Relaxed crystal structures

Nb14Al28C35F (R3), no spin, relaxed in r2SCAN:
{"group": "R3", "cell": {"a": 8.673, "c": 40.378}, "sites": [["F", "3a", 0, 0, 0.4299], ["Nb", "3a", 0, 0, 0.3609], ["Nb", "9b", 0.2822, 0.8552, 0.3633], ["Nb", "9b", 0.7137, 0.1404, 0.3632], ["Nb", "3a", 0, 0, 0.6364], ["Nb", "9b", 0.2864, 0.8582, 0.6364], ["Nb", "9b", 0.7148, 0.1433, 0.6362], ["Al", "3a", 0, 0, 0.0873], ["Al", "9b", 0.2861, 0.8526, 0.0878], ["Al", "9b", 0.7178, 0.1459, 0.0873], ["Al", "3a", 0, 0, 0.9127], ["Al", "9b", 0.2849, 0.8566, 0.9128], ["Al", "9b", 0.7146, 0.1434, 0.9126], ["Al", "3a", 0, 0, 0.1904], ["Al", "9b", 0.2848, 0.8587, 0.1896], ["Al", "9b", 0.7135, 0.1426, 0.1901], ["Al", "3a", 0, 0, 0.8104], ["Al", "9b", 0.2827, 0.8538, 0.8107], ["Al", "9b", 0.7147, 0.1435, 0.8111], ["C", "3a", 0, 0, -0.0002], ["C", "9b", 0.2855, 0.858, -0.0003], ["C", "9b", 0.7153, 0.1437, -0.0004], ["C", "3a", 0, 0, 0.1352], ["C", "9b", 0.2842, 0.8612, 0.1364], ["C", "9b", 0.7129, 0.1422, 0.1352], ["C", "3a", 0, 0, 0.865], ["C", "9b", 0.2837, 0.8554, 0.8653], ["C", "9b", 0.7146, 0.1436, 0.865], ["C", "3a", 0, 0, 0.2685], ["C", "9b", 0.2855, 0.8569, 0.2685], ["C", "9b", 0.7137, 0.1427, 0.2686], ["C", "3a", 0, 0, 0.7311], ["C", "9b", 0.2882, 0.8593, 0.7312], ["C", "9b", 0.7169, 0.132, 0.7289]]}

Nb14Al28C35O (R3), no spin, relaxed in r2SCAN:
{"group": "R3", "cell": {"a": 8.689, "c": 40.286}, "sites": [["O", "3a", 0, 0, 0.4176], ["Nb", "3a", 0, 0, 0.3638], ["Nb", "9b", 0.278, 0.8558, 0.3641], ["Nb", "9b", 0.7159, 0.1415, 0.3632], ["Nb", "3a", 0, 0, 0.6361], ["Nb", "9b", 0.2868, 0.8565, 0.636], ["Nb", "9b", 0.7141, 0.1454, 0.6366], ["Al", "3a", 0, 0, 0.0873], ["Al", "9b", 0.2816, 0.8472, 0.0881], ["Al", "9b", 0.7254, 0.1544, 0.0876], ["Al", "3a", 0, 0, 0.9125], ["Al", "9b", 0.2856, 0.8572, 0.9128], ["Al", "9b", 0.7142, 0.1425, 0.9126], ["Al", "3a", 0, 0, 0.1902], ["Al", "9b", 0.285, 0.8576, 0.1897], ["Al", "9b", 0.7145, 0.1429, 0.19], ["Al", "3a", 0, 0, 0.8107], ["Al", "9b", 0.2852, 0.8558, 0.8107], ["Al", "9b", 0.7153, 0.1432, 0.8108], ["C", "3a", 0, 0, -0.0002], ["C", "9b", 0.2863, 0.8552, 0.0001], ["C", "9b", 0.7166, 0.1464, -0.0007], ["C", "3a", 0, 0, 0.1353], ["C", "9b", 0.2845, 0.8584, 0.136], ["C", "9b", 0.7146, 0.1434, 0.1355], ["C", "3a", 0, 0, 0.8649], ["C", "9b", 0.2851, 0.8564, 0.8652], ["C", "9b", 0.7148, 0.1432, 0.8649], ["C", "3a", 0, 0, 0.2685], ["C", "9b", 0.2856, 0.8568, 0.2685], ["C", "9b", 0.7139, 0.1432, 0.2686], ["C", "3a", 0, 0, 0.7312], ["C", "9b", 0.2918, 0.8623, 0.7315], ["C", "9b", 0.7196, 0.116, 0.7282]]}
